Relaxed surfaces of Zr5Ge4 (P41212)

Miller indices refer to the conventional cell with roughly a = 7.3 Å, c = 13.2 Å. A slab's termination, or an adsorbate's site, needn't be the most stable one. Unless it was free, the lattice is the bulk crystal's, which may come from another functional.

A (110) slab (32 Ge and 40 Zr atoms), relaxed in r2SCAN:
72
Lattice="10.2652 0 0 0 13.1992 0 0 0 25.2652" pbc="T T F"
Zr 8.582 10.028 7.69
Ge 6.949 5.378 8.039
Ge 3.379 7.762 8.019
Zr 9.587 4.866 8.394
Zr 4.364 5.086 8.372
Zr 5.93 8.018 8.399
Zr 0.796 8.317 8.405
Ge 8.538 7.49 8.795
Ge 1.807 5.78 8.874
Ge 6.368 10.786 8.927
Ge 0.517 11.104 8.885
Ge 9.726 2.156 9.023
Ge 3.849 2.415 8.951
Zr 5.122 0.025 9.187
Zr 3.404 10.244 9.432
Zr 1.739 0.542 9.529
Zr 6.867 2.909 9.455
Zr 8.517 12.7 9.546
Zr 1.721 3.65 10.721
Zr 8.524 9.526 10.791
Ge 8.939 4.153 10.932
Ge 4.78 4.361 10.925
Zr 10.258 6.595 10.876
Ge 5.511 8.841 10.931
Ge 1.34 9.029 10.937
Zr 6.914 6.202 10.957
Zr 3.387 7.003 10.979
Ge 6.799 0.852 11.286
Ge 3.42 12.353 11.253
Zr 4.308 1.734 11.743
Zr 5.925 11.477 11.744
Zr 9.411 1.546 11.791
Zr 0.823 11.609 11.78
Ge 1.713 1.1 12.348
Ge 8.529 12.058 12.363
Zr 6.864 3.302 12.631
Zr 3.401 9.902 12.634
Ge 1.736 5.459 12.902
Ge 8.553 7.699 12.917
Zr 4.341 4.878 13.522
Zr 9.442 5.01 13.485
Zr 0.854 8.146 13.474
Zr 5.957 8.334 13.523
Ge 6.845 5.753 14.012
Ge 3.466 7.451 13.979
Zr 6.878 0.404 14.286
Ge 4.754 2.242 14.334
Ge 8.925 2.429 14.328
Ge 1.326 10.752 14.333
Ge 5.485 10.961 14.341
Zr 3.352 12.801 14.309
Zr 0.007 13.195 14.389
Zr 1.741 2.926 14.474
Zr 8.544 10.25 14.544
Zr 1.748 6.101 15.719
Zr 8.526 7.142 15.736
Zr 6.861 3.644 15.833
Zr 3.399 9.508 15.81
Zr 5.143 6.624 16.079
Ge 0.539 8.755 16.242
Ge 3.897 4.186 16.338
Ge 6.416 9.014 16.315
Ge 9.749 4.504 16.38
Ge 8.458 12.379 16.391
Ge 1.727 0.891 16.47
Zr 4.335 1.419 16.866
Zr 9.47 1.718 16.861
Zr 0.678 11.466 16.871
Zr 5.901 11.686 16.893
Ge 6.886 1.162 17.246
Ge 3.317 11.977 17.226
Zr 1.683 3.428 17.575

A (100) slab (32 Ge and 40 Zr atoms), relaxed in r2SCAN:
72
Lattice="7.2586 0 0 0 13.1992 0 0 0 30.0886" pbc="T T F"
Ge 4.754 4.159 7.467
Zr 6.165 1.832 7.823
Zr 2.421 2.831 8.15
Zr 7.073 4.908 8.785
Ge 5.962 12.256 8.803
Zr 1.222 13.189 8.94
Ge 3.968 0.764 9.165
Zr 3.885 6.177 9.178
Ge 6.434 7.511 9.352
Ge 2.44 8.897 9.925
Ge 0.266 2.391 10.006
Zr 3.634 11.363 10.115
Zr 4.869 3.28 10.223
Ge 2.105 4.429 10.391
Zr 7.203 10.333 10.393
Ge 5.859 5.718 11.166
Zr 6.132 0.426 11.43
Zr 2.511 1.7 11.394
Zr 4.73 8.265 11.396
Zr 1.146 6.996 11.477
Ge 1.487 12.325 11.598
Ge 5.064 10.98 12.341
Zr 3.645 4.917 12.54
Zr 7.234 3.699 12.569
Zr 2.384 9.908 12.654
Ge 4.63 2.26 12.898
Ge 6.95 9.034 12.885
Ge 1.032 1.061 13.583
Ge 3.35 7.481 13.613
Zr 6.017 6.602 13.827
Zr 0.016 11.613 13.862
Zr 3.612 12.802 13.892
Ge 1.463 5.554 14.067
Ge 5.069 4.184 14.792
Zr 6.136 1.622 15.05
Zr 1.123 8.222 15.039
Zr 4.764 9.521 14.998
Zr 2.494 2.921 15.091
Ge 2.189 10.784 15.297
Ge 5.796 12.154 16.021
Zr 7.242 5.013 16.226
Zr 3.647 6.202 16.197
Zr 1.241 0.002 16.261
Ge 3.909 0.881 16.476
Ge 6.227 7.661 16.506
Ge 0.308 2.434 17.204
Ge 2.629 8.859 17.191
Zr 4.875 3.308 17.434
Zr 0.025 10.299 17.519
Zr 3.614 11.517 17.549
Ge 2.194 4.38 17.747
Ge 5.772 5.725 18.491
Zr 6.112 0.396 18.612
Zr 2.529 1.665 18.692
Zr 1.127 7.026 18.658
Zr 4.748 8.3 18.694
Ge 1.4 12.317 18.922
Zr 0.056 3.733 19.695
Ge 5.154 11.029 19.697
Zr 2.39 9.88 19.866
Zr 3.625 4.763 19.973
Ge 6.993 8.99 20.082
Ge 4.818 2.298 20.164
Ge 0.824 0.911 20.737
Ge 3.29 7.364 20.923
Zr 3.374 12.776 20.91
Zr 6.036 6.59 21.149
Ge 1.296 5.657 21.286
Zr 0.185 11.508 21.303
Zr 4.837 9.43 21.938
Zr 1.093 8.432 22.266
Ge 2.504 10.758 22.621

A (001) slab (16 Ge and 20 Zr atoms), relaxed in r2SCAN with the first 14 atoms held:
36
Lattice="7.2586 0 0 0 7.2586 0 0 0 27.7911" pbc="T T F"
Ge 1.435 3.915 11.674
Ge 5.8 1.022 11.832
Zr 0.012 6.142 12.424
Zr 3.617 2.513 12.475
Ge 5.088 4.651 13.067
Ge 2.194 0.286 13.226
Zr 0.007 2.503 13.692
Zr 2.385 4.874 14.1
Zr 4.756 7.252 14.508
Ge 6.973 5.065 14.974
Ge 2.607 2.17 15.132
Zr 4.746 3.642 15.724
Zr 1.117 7.246 15.775
Ge 6.237 1.459 16.367
Zr 5.035 2.542 7.609
Ge 0.367 1.955 8.127
Zr 2.617 0.043 8.259
Ge 4.48 5.14 8.442
Zr 2.383 3.528 9.075
Zr 6.083 7.16 9.187
Ge 4.01 1.557 9.932
Ge 1.034 5.791 9.855
Zr 6.113 3.593 10.289
Zr 1.25 1.236 10.794
Zr 3.625 6.162 11.242
Ge 3.369 5.829 16.553
Zr 1.091 3.65 16.912
Zr 6.045 5.99 17.392
Zr 3.692 1.11 18.006
Ge 5.727 3.231 18.296
Ge 1.535 6.291 18.364
Zr 7.24 1.1 19.043
Zr 3.7 4.774 19.111
Ge 1.991 2.777 19.604
Zr 0.037 4.712 19.902
Ge 5.307 6.744 20.053

A (201) slab (48 Ge and 60 Zr atoms), relaxed in r2SCAN with the first 45 atoms held:
108
Lattice="7.2586 0 0 0 27.3781 0 0 0 25.6528" pbc="T T F"
Ge 6.973 22.011 10.834
Zr 2.385 22.904 10.882
Ge 5.088 23.959 10.941
Zr 2.513 0.656 10.989
Zr 6.142 14.29 10.999
Ge 1.459 18.366 11.047
Zr 6.014 19.42 11.106
Ge 3.344 20.314 11.154
Ge 5.8 11.46 11.268
Zr 2.503 15.513 11.33
Ge 5.065 16.827 11.388
Ge 2.607 7.974 11.501
Ge 5.823 4.634 11.799
Zr 1.244 12.397 11.757
Zr 0.007 9.275 12.203
Ge 3.915 13.189 12.172
Zr 1.126 5.793 12.421
Zr 3.617 10.445 12.535
Zr 0.012 24.183 12.549
Ge 4.651 0.837 12.564
Zr 7.252 2.314 12.626
Zr 1.117 20.66 12.725
Zr 4.746 7.013 12.763
Zr 3.642 3.49 12.939
Zr 3.623 25.359 12.862
Ge 1.022 26.836 12.923
Zr 7.246 17.228 12.952
Zr 4.756 21.88 13.066
Ge 0.286 14.484 13.315
Zr 3.636 18.398 13.284
Zr 4.874 15.276 13.731
Ge 2.194 23.039 13.688
Ge 6.237 19.699 13.987
Ge 1.435 10.846 14.1
Zr 6.132 12.16 14.158
Ge 2.17 16.213 14.219
Ge 6.973 7.36 14.334
Zr 2.385 8.253 14.381
Ge 5.088 9.307 14.44
Ge 1.459 3.714 14.547
Zr 2.513 13.383 14.488
Zr 6.142 27.017 14.499
Zr 6.014 4.769 14.606
Ge 3.344 5.662 14.653
Ge 5.8 24.187 14.768
Zr 6.189 1.781 7.578
Ge 5.949 26.221 7.808
Ge 4.799 4.122 7.865
Ge 2.331 22.753 8.046
Zr 2.409 2.698 8.153
Zr 1.224 27.06 8.199
Ge 6.072 19.291 8.255
Ge 3.963 0.394 8.571
Zr 7.236 24.039 8.929
Zr 3.668 25.008 8.905
Zr 7.229 11.606 9.076
Zr 1.172 20.489 9.11
Zr 4.7 21.556 9.112
Zr 1.235 7.805 9.212
Ge 4.478 15.557 9.178
Zr 3.79 18.206 9.326
Zr 7.14 4.543 9.355
Ge 1.151 14.042 9.353
Zr 7.027 16.929 9.365
Zr 3.663 12.587 9.6
Ge 0.276 1.738 9.831
Zr 3.728 5.68 9.946
Zr 4.771 9.208 9.894
Ge 2.131 10.265 10.036
Zr 4.87 2.537 10.255
Ge 6.347 7.041 10.491
Ge 1.515 25.536 10.576
Zr 6.141 26.819 10.699
Ge 2.115 3.554 10.755
Zr 2.513 0.864 14.789
Ge 5.15 2.139 14.914
Ge 2.64 20.7 15
Zr 1.257 25.141 15.259
Ge 5.756 17.355 15.37
Zr 0.046 21.986 15.57
Ge 3.934 25.959 15.672
Zr 1.062 18.58 15.821
Zr 7.251 15.088 15.997
Zr 3.409 10.748 16.118
Ge 4.777 13.573 16.103
Zr 3.604 23.17 16.074
Zr 0.159 9.467 16.166
Ge 0.859 12.1 16.302
Zr 4.79 19.835 16.291
Zr 1.072 6.116 16.377
Zr 4.804 7.175 16.381
Zr 3.608 16.015 16.519
Zr 0.042 2.669 16.583
Zr 3.607 3.638 16.557
Ge 0.326 27.281 16.938
Ge 2.444 8.385 17.229
Zr 4.863 0.633 17.294
Ge 5.968 4.918 17.447
Zr 6.076 24.92 17.398
Ge 1.277 23.523 17.634
Ge 2.321 1.46 17.682
Ge 5.368 22.137 17.802
Ge 1.282 16.582 17.902
Ge 7.014 20.202 17.897
Zr 2.338 20.903 17.894
Zr 2.56 25.93 17.908
Zr 6.056 17.685 18.088
Ge 3.196 18.254 18.085
